Relaxed structures: P-3m1 MgCl2(0001) on P-4m2 HgCdTe2(100) [zincblende (110)]

8 cells of MgCl2(0001) on 3 of HgCdTe2(100), with [1-100] along [001]; the film is strained by +4.7% and −4.4% in the plane and +0.2% along its normal. The learned potential PET-MAD placed the film on the substrate, for up to three pairs of terminations. DFT then relaxed up to 6 Å on each side of the interface, with the rest of the substrate held and the rest of the film rigid, and the same atoms of each slab alone.

The interface (15 Cd, 64 Cl, 15 Hg, 32 Mg and 30 Te atoms), relaxed in r2SCAN+rVV10:
156
Lattice="0 6.5552 0 -13.8267 0 0 0 0 60.48" pbc="T T F"
Te -11.525 4.779 7.902
Te -6.916 4.779 7.902
Te -2.307 4.779 7.902
Hg -9.219 6.106 8.7
Hg -4.61 6.106 8.7
Hg -0.001 6.106 8.7
Cd -11.52 3.359 10.342
Cd -6.911 3.359 10.342
Cd -2.302 3.359 10.342
Te -13.825 1.704 10.444
Te -9.216 1.704 10.444
Te -4.607 1.704 10.444
Hg -9.218 0 12.724
Hg -4.609 0 12.724
Hg 0 0 12.724
Te -11.522 4.909 12.724
Te -6.913 4.909 12.724
Te -2.304 4.909 12.724
Te -9.218 1.646 15.029
Te -4.609 1.646 15.029
Te 0 1.646 15.029
Cd -11.522 3.278 15.029
Cd -6.913 3.278 15.029
Cd -2.304 3.278 15.029
Hg -9.218 0 17.333
Hg -4.609 0 17.333
Hg 0 0 17.333
Te -11.522 4.909 17.333
Te -6.913 4.909 17.333
Te -2.304 4.909 17.333
Te -9.218 1.646 19.638
Te -4.609 1.646 19.638
Te 0 1.646 19.638
Cd -11.522 3.278 19.638
Cd -6.913 3.278 19.638
Cd -2.304 3.278 19.638
Hg -9.218 0 21.942
Hg -4.609 0 21.942
Hg 0 0 21.942
Te -11.522 4.909 21.942
Te -6.913 4.909 21.942
Te -2.304 4.909 21.942
Te -9.218 1.646 24.247
Te -4.609 1.646 24.247
Te 0 1.646 24.247
Cd -11.522 3.278 24.247
Cd -6.913 3.278 24.247
Cd -2.304 3.278 24.247
Te -11.521 4.989 26.499
Te -6.915 4.989 26.5
Te -2.305 4.994 26.494
Hg -13.823 0.124 26.659
Hg -9.217 0.127 26.666
Hg -4.614 0.124 26.661
Cd -11.528 2.873 28.275
Cd -6.902 2.873 28.278
Cd -2.299 2.875 28.263
Te -4.597 1.543 29.06
Te -0.002 1.539 29.061
Te -9.216 1.559 29.057
Cl -10.829 3.21 32.375
Cl -7.364 3.205 32.374
Cl -3.907 3.237 32.383
Cl -0.458 3.241 32.383
Cl -12.54 6.48 32.38
Cl -9.095 6.455 32.415
Cl -5.652 6.473 32.388
Cl -2.185 6.5 32.355
Mg -3.911 1.039 33.728
Mg -0.456 1.042 33.724
Mg -10.826 1.024 33.754
Mg -7.367 1.02 33.759
Mg -12.551 4.32 33.759
Mg -9.096 4.303 33.762
Mg -5.641 4.317 33.761
Mg -2.183 4.333 33.759
Cl -12.557 2.135 35.113
Cl -9.097 2.131 35.12
Cl -5.636 2.135 35.114
Cl -2.183 2.139 35.106
Cl -10.827 5.402 35.14
Cl -7.366 5.397 35.145
Cl -3.909 5.428 35.126
Cl -0.455 5.432 35.123
Cl -12.548 0.049 38.207
Cl -9.091 0.049 38.207
Cl -5.635 0.049 38.207
Cl -2.178 0.049 38.207
Cl -10.82 3.326 38.207
Cl -7.363 3.326 38.207
Cl -3.906 3.326 38.207
Cl -0.45 3.326 38.207
Mg -10.82 1.147 39.576
Mg -7.363 1.147 39.576
Mg -3.906 1.147 39.576
Mg -0.45 1.147 39.576
Mg -12.548 4.425 39.576
Mg -9.091 4.425 39.576
Mg -5.635 4.425 39.576
Mg -2.178 4.425 39.576
Cl -12.548 2.247 40.944
Cl -9.092 2.247 40.944
Cl -5.635 2.247 40.944
Cl -2.178 2.247 40.944
Cl -10.82 5.524 40.944
Cl -7.363 5.524 40.944
Cl -3.907 5.524 40.944
Cl -0.45 5.524 40.944
Cl -12.548 0.049 44.066
Cl -9.091 0.049 44.066
Cl -5.635 0.049 44.066
Cl -2.178 0.049 44.066
Cl -10.82 3.326 44.066
Cl -7.363 3.326 44.066
Cl -3.906 3.326 44.066
Cl -0.45 3.326 44.066
Mg -10.82 1.147 45.434
Mg -7.363 1.147 45.434
Mg -3.906 1.147 45.434
Mg -0.45 1.147 45.434
Mg -12.548 4.425 45.434
Mg -9.091 4.425 45.434
Mg -5.635 4.425 45.434
Mg -2.178 4.425 45.434
Cl -12.548 2.247 46.803
Cl -9.092 2.247 46.803
Cl -5.635 2.247 46.803
Cl -2.178 2.247 46.803
Cl -10.82 5.524 46.803
Cl -7.363 5.524 46.803
Cl -3.907 5.524 46.803
Cl -0.45 5.524 46.803
Cl -12.553 0.158 49.869
Cl -9.096 0.158 49.869
Cl -5.639 0.158 49.869
Cl -2.183 0.158 49.869
Cl -10.825 3.436 49.869
Cl -7.368 3.436 49.869
Cl -3.911 3.436 49.869
Cl -0.455 3.436 49.869
Mg -10.826 1.261 51.232
Mg -7.369 1.261 51.232
Mg -3.912 1.261 51.232
Mg -0.456 1.261 51.232
Mg -12.554 4.539 51.232
Mg -9.097 4.539 51.232
Mg -5.641 4.539 51.232
Mg -2.184 4.539 51.232
Cl -12.553 2.36 52.606
Cl -9.096 2.36 52.606
Cl -5.639 2.36 52.606
Cl -2.183 2.36 52.606
Cl -10.824 5.638 52.606
Cl -7.368 5.638 52.606
Cl -3.911 5.638 52.606
Cl -0.454 5.638 52.606

The strained slab of P-3m1 MgCl2(0001) alone (64 Cl and 32 Mg atoms), relaxed in r2SCAN+rVV10:
96
Lattice="0 6.5552 0 -13.8267 0 0 0 0 33.6" pbc="T T F"
Cl -10.824 3.21 6.695
Cl -7.366 3.211 6.694
Cl -3.911 3.211 6.693
Cl -0.455 3.211 6.692
Cl -12.552 6.489 6.694
Cl -9.095 6.489 6.695
Cl -5.638 6.489 6.694
Cl -2.181 6.488 6.693
Mg -10.824 1.035 8.069
Mg -7.367 1.034 8.069
Mg -3.91 1.036 8.069
Mg -0.454 1.035 8.069
Mg -12.553 4.313 8.069
Mg -9.096 4.312 8.069
Mg -5.639 4.313 8.069
Mg -2.183 4.313 8.068
Cl -12.552 2.136 9.434
Cl -9.093 2.136 9.435
Cl -5.638 2.136 9.435
Cl -2.18 2.135 9.437
Cl -10.822 5.412 9.435
Cl -7.367 5.413 9.436
Cl -3.91 5.413 9.437
Cl -0.454 5.414 9.436
Cl -12.542 0.051 12.508
Cl -9.085 0.051 12.508
Cl -5.629 0.051 12.508
Cl -2.172 0.051 12.508
Cl -10.814 3.329 12.508
Cl -7.357 3.329 12.508
Cl -3.9 3.329 12.508
Cl -0.444 3.329 12.508
Mg -10.814 1.15 13.877
Mg -7.357 1.15 13.877
Mg -3.9 1.15 13.877
Mg -0.444 1.15 13.877
Mg -12.542 4.428 13.877
Mg -9.085 4.428 13.877
Mg -5.629 4.428 13.877
Mg -2.172 4.428 13.877
Cl -12.542 2.249 15.245
Cl -9.086 2.249 15.245
Cl -5.629 2.249 15.245
Cl -2.172 2.249 15.245
Cl -10.814 5.527 15.245
Cl -7.357 5.527 15.245
Cl -3.901 5.527 15.245
Cl -0.444 5.527 15.245
Cl -12.542 0.051 18.367
Cl -9.085 0.051 18.367
Cl -5.629 0.051 18.367
Cl -2.172 0.051 18.367
Cl -10.814 3.329 18.367
Cl -7.357 3.329 18.367
Cl -3.9 3.329 18.367
Cl -0.444 3.329 18.367
Mg -10.814 1.15 19.736
Mg -7.357 1.15 19.736
Mg -3.9 1.15 19.736
Mg -0.444 1.15 19.736
Mg -12.542 4.428 19.736
Mg -9.085 4.428 19.736
Mg -5.629 4.428 19.736
Mg -2.172 4.428 19.736
Cl -12.542 2.249 21.104
Cl -9.086 2.249 21.104
Cl -5.629 2.249 21.104
Cl -2.172 2.249 21.104
Cl -10.814 5.527 21.104
Cl -7.357 5.527 21.104
Cl -3.901 5.527 21.104
Cl -0.444 5.527 21.104
Cl -12.547 0.161 24.17
Cl -9.09 0.161 24.17
Cl -5.634 0.161 24.17
Cl -2.177 0.161 24.17
Cl -10.819 3.438 24.17
Cl -7.362 3.438 24.17
Cl -3.905 3.438 24.17
Cl -0.449 3.438 24.17
Mg -10.82 1.264 25.534
Mg -7.363 1.264 25.534
Mg -3.906 1.264 25.534
Mg -0.45 1.264 25.534
Mg -12.548 4.542 25.534
Mg -9.091 4.542 25.534
Mg -5.635 4.542 25.534
Mg -2.178 4.542 25.534
Cl -12.547 2.363 26.908
Cl -9.09 2.363 26.908
Cl -5.633 2.363 26.908
Cl -2.177 2.363 26.908
Cl -10.818 5.641 26.908
Cl -7.362 5.641 26.908
Cl -3.905 5.641 26.908
Cl -0.448 5.641 26.908
